Relaxed structures from a DFT study of B on Si's site next to interstitial Li in Si (Fd-3m)

They can include metastable forms, forms that only their symmetry keeps from distorting, and reference structures, such as a clean host or a free molecule. Many lattices were held, and may come from another functional. Learned potentials proposed many of the starting structures, and made any amorphous part.

A supercell with the defect (1 B, 1 Li and 63 Si atoms), relaxed in r2SCAN:
65
Lattice="10.8884 0 0 0 0 10.8885 0 -10.8885 0" pbc="T T T"
Si 0.674 -10.207 0.684
Si 6.102 -10.197 0.686
Si 8.847 -7.492 0.684
Si 6.116 -4.772 0.69
Si 8.858 -2.064 0.686
Si 3.394 -2.05 0.689
Si 3.255 -7.41 0.828
Si 0.757 -4.911 0.828
Li 3.325 -4.842 0.759
Si 4.73 -8.82 2.045
Si 10.262 -8.793 2.048
B 2.047 -6.12 2.037
Si 7.484 -6.132 2.05
Si 10.235 -3.437 2.045
Si 2.034 -0.683 2.05
Si 7.499 -0.667 2.035
Si 4.758 -3.409 2.118
Si 0.837 -7.329 3.246
Si 3.256 -4.91 3.327
Si 3.399 -10.208 3.41
Si 8.874 -10.181 3.394
Si 6.115 -7.493 3.412
Si 8.847 -4.768 3.41
Si 0.673 -2.051 3.412
Si 6.14 -2.026 3.429
Si 2.034 -8.794 4.71
Si 4.731 -6.125 4.738
Si 10.261 -6.133 4.71
Si 2.042 -3.436 4.738
Si 7.493 -8.846 4.762
Si 7.489 -3.408 4.773
Si 4.758 -0.678 4.773
Si 10.209 -0.673 4.762
Si 0.687 -10.181 6.097
Si 6.128 -10.21 6.126
Si 3.399 -7.492 6.124
Si 8.874 -7.479 6.097
Si 0.674 -4.767 6.124
Si 6.103 -4.767 6.116
Si 3.399 -2.064 6.116
Si 8.845 -2.038 6.126
Si 4.758 -8.856 7.483
Si 10.21 -8.845 7.479
Si 2.035 -6.132 7.488
Si 7.5 -6.119 7.472
Si 4.76 -3.406 7.495
Si 10.199 -3.408 7.483
Si 2.047 -0.667 7.472
Si 7.485 -0.682 7.488
Si 8.846 -10.209 8.844
Si 6.141 -7.512 8.831
Si 0.655 -2.026 8.831
Si 3.398 -10.197 8.869
Si 0.673 -7.493 8.856
Si 3.394 -4.772 8.857
Si 8.858 -4.769 8.869
Si 6.123 -2.044 8.851
Si 7.489 -8.856 10.214
Si 2.04 -8.82 10.241
Si 4.758 -6.202 10.215
Si 10.235 -6.127 10.241
Si 1.965 -3.409 10.215
Si 7.48 -3.407 10.212
Si 4.76 -0.686 10.212
Si 10.199 -0.678 10.213

A supercell with the defect (1 B, 1 Li and 63 Si atoms), relaxed in HSE06:
65
Lattice="10.8884 0 0 0 0 10.8885 0 -10.8885 0" pbc="T T T"
Si 0.673 -10.207 0.684
Si 6.101 -10.196 0.686
Si 8.847 -7.492 0.684
Si 6.115 -4.772 0.689
Si 3.395 -2.052 0.691
Si 8.858 -2.065 0.686
Si 3.253 -7.41 0.83
Si 0.762 -4.915 0.832
Li 3.335 -4.856 0.765
Si 4.73 -8.819 2.044
Si 10.262 -8.791 2.048
B 2.048 -6.121 2.037
Si 7.484 -6.131 2.049
Si 10.237 -3.437 2.044
Si 2.034 -0.682 2.049
Si 7.499 -0.667 2.034
Si 4.757 -3.41 2.118
Si 0.838 -7.328 3.245
Si 3.253 -4.913 3.324
Si 3.397 -10.207 3.41
Si 8.873 -10.18 3.394
Si 6.114 -7.492 3.411
Si 8.847 -4.767 3.41
Si 0.673 -2.05 3.411
Si 6.14 -2.026 3.429
Si 2.033 -8.792 4.71
Si 4.729 -6.124 4.737
Si 10.262 -6.132 4.709
Si 2.041 -3.436 4.736
Si 7.492 -8.845 4.761
Si 7.489 -3.407 4.773
Si 4.758 -0.677 4.773
Si 10.209 -0.672 4.761
Si 0.687 -10.181 6.098
Si 6.127 -10.209 6.126
Si 3.398 -7.491 6.125
Si 8.873 -7.478 6.097
Si 0.673 -4.767 6.124
Si 6.101 -4.766 6.115
Si 3.398 -2.064 6.115
Si 8.845 -2.038 6.127
Si 4.757 -8.856 7.482
Si 10.209 -8.844 7.478
Si 2.034 -6.13 7.489
Si 7.499 -6.118 7.471
Si 4.76 -3.406 7.495
Si 10.199 -3.407 7.483
Si 2.046 -0.667 7.472
Si 7.484 -0.68 7.487
Si 8.846 -10.209 8.844
Si 6.141 -7.513 8.83
Si 0.656 -2.028 8.834
Si 3.396 -10.197 8.87
Si 0.672 -7.493 8.856
Si 3.395 -4.774 8.859
Si 8.858 -4.769 8.87
Si 6.122 -2.043 8.851
Si 7.49 -8.856 10.213
Si 2.039 -8.819 10.241
Si 4.758 -6.204 10.215
Si 10.237 -6.126 10.242
Si 1.969 -3.413 10.219
Si 7.479 -3.405 10.211
Si 4.76 -0.686 10.212
Si 10.199 -0.678 10.213

A supercell with the defect (1 B, 1 Li and 63 Si atoms), relaxed in PBEsol:
65
Lattice="10.8884 0 0 0 0 10.8885 0 -10.8885 0" pbc="T T T"
Si 0.674 -10.208 0.685
Si 6.099 -10.196 0.686
Si 8.847 -7.492 0.685
Li 3.335 -4.832 0.747
Si 6.11 -4.774 0.692
Si 3.392 -2.056 0.692
Si 8.859 -2.068 0.686
Si 3.247 -7.404 0.836
Si 0.763 -4.919 0.836
Si 4.727 -8.817 2.044
Si 10.267 -8.788 2.05
B 2.053 -6.114 2.031
Si 10.238 -3.439 2.044
Si 7.502 -0.665 2.033
Si 7.483 -6.132 2.05
Si 4.755 -3.411 2.128
Si 2.034 -0.684 2.05
Si 0.848 -7.318 3.235
Si 3.247 -4.919 3.32
Si 3.398 -10.207 3.411
Si 8.877 -10.178 3.392
Si 6.115 -7.493 3.413
Si 8.848 -4.768 3.411
Si 0.673 -2.051 3.413
Si 6.144 -2.023 3.43
Si 2.032 -8.788 4.706
Si 4.727 -6.123 4.735
Si 10.267 -6.135 4.705
Si 2.043 -3.439 4.735
Si 7.494 -8.847 4.762
Si 7.488 -3.409 4.774
Si 4.758 -0.678 4.774
Si 10.208 -0.673 4.762
Si 0.689 -10.179 6.095
Si 6.128 -10.21 6.126
Si 3.398 -7.492 6.125
Si 8.876 -7.477 6.095
Si 0.674 -4.768 6.125
Si 6.098 -4.766 6.115
Si 3.399 -2.068 6.115
Si 8.845 -2.038 6.126
Si 4.757 -8.857 7.482
Si 10.21 -8.845 7.478
Si 2.035 -6.131 7.49
Si 7.501 -6.117 7.469
Si 4.758 -3.408 7.499
Si 10.197 -3.409 7.482
Si 2.049 -0.665 7.469
Si 7.484 -0.682 7.489
Si 8.846 -10.209 8.844
Si 6.144 -7.514 8.828
Si 0.653 -2.023 8.828
Si 3.398 -10.197 8.872
Si 0.673 -7.494 8.856
Si 3.392 -4.774 8.864
Si 8.858 -4.769 8.872
Si 6.122 -2.044 8.852
Si 7.489 -8.857 10.214
Si 2.04 -8.818 10.244
Si 4.756 -6.212 10.218
Si 10.238 -6.126 10.244
Si 1.954 -3.41 10.218
Si 7.476 -3.409 10.215
Si 4.758 -0.69 10.215
Si 10.198 -0.678 10.214

A supercell with the defect (1 B, 1 Li and 63 Si atoms), relaxed in RPBE:
65
Lattice="10.8884 0 0 0 0 10.8885 0 -10.8885 0" pbc="T T T"
Si 0.674 -10.208 0.685
Si 6.1 -10.196 0.686
Si 8.847 -7.492 0.685
Li 3.334 -4.833 0.749
Si 6.112 -4.774 0.691
Si 3.393 -2.054 0.691
Si 8.859 -2.066 0.686
Si 3.251 -7.406 0.833
Si 0.761 -4.916 0.833
Si 4.728 -8.818 2.044
Si 10.265 -8.79 2.05
B 2.05 -6.117 2.034
Si 10.237 -3.438 2.044
Si 7.501 -0.665 2.034
Si 7.483 -6.132 2.05
Si 4.757 -3.41 2.125
Si 2.034 -0.684 2.05
Si 0.843 -7.323 3.24
Si 3.251 -4.915 3.322
Si 3.398 -10.207 3.41
Si 8.876 -10.179 3.393
Si 6.115 -7.493 3.412
Si 8.848 -4.769 3.41
Si 0.673 -2.051 3.412
Si 6.144 -2.023 3.429
Si 2.032 -8.79 4.708
Si 4.728 -6.124 4.737
Si 10.264 -6.135 4.708
Si 2.042 -3.438 4.736
Si 7.493 -8.846 4.762
Si 7.489 -3.409 4.774
Si 4.758 -0.678 4.774
Si 10.209 -0.673 4.762
Si 0.689 -10.179 6.096
Si 6.128 -10.21 6.126
Si 3.398 -7.492 6.125
Si 8.875 -7.478 6.096
Si 0.674 -4.768 6.125
Si 6.1 -4.767 6.115
Si 3.399 -2.067 6.115
Si 8.845 -2.038 6.126
Si 4.757 -8.857 7.482
Si 10.21 -8.845 7.478
Si 2.035 -6.132 7.49
Si 7.501 -6.117 7.47
Si 4.758 -3.408 7.498
Si 10.198 -3.409 7.482
Si 2.049 -0.666 7.47
Si 7.484 -0.682 7.488
Si 8.846 -10.209 8.843
Si 6.144 -7.513 8.828
Si 0.653 -2.023 8.828
Si 3.397 -10.197 8.871
Si 0.673 -7.494 8.857
Si 3.393 -4.773 8.863
Si 8.858 -4.769 8.871
Si 6.122 -2.044 8.852
Si 7.489 -8.857 10.214
Si 2.041 -8.819 10.243
Si 4.757 -6.21 10.217
Si 10.237 -6.126 10.243
Si 1.956 -3.409 10.217
Si 7.477 -3.408 10.214
Si 4.758 -0.689 10.214
Si 10.198 -0.678 10.214
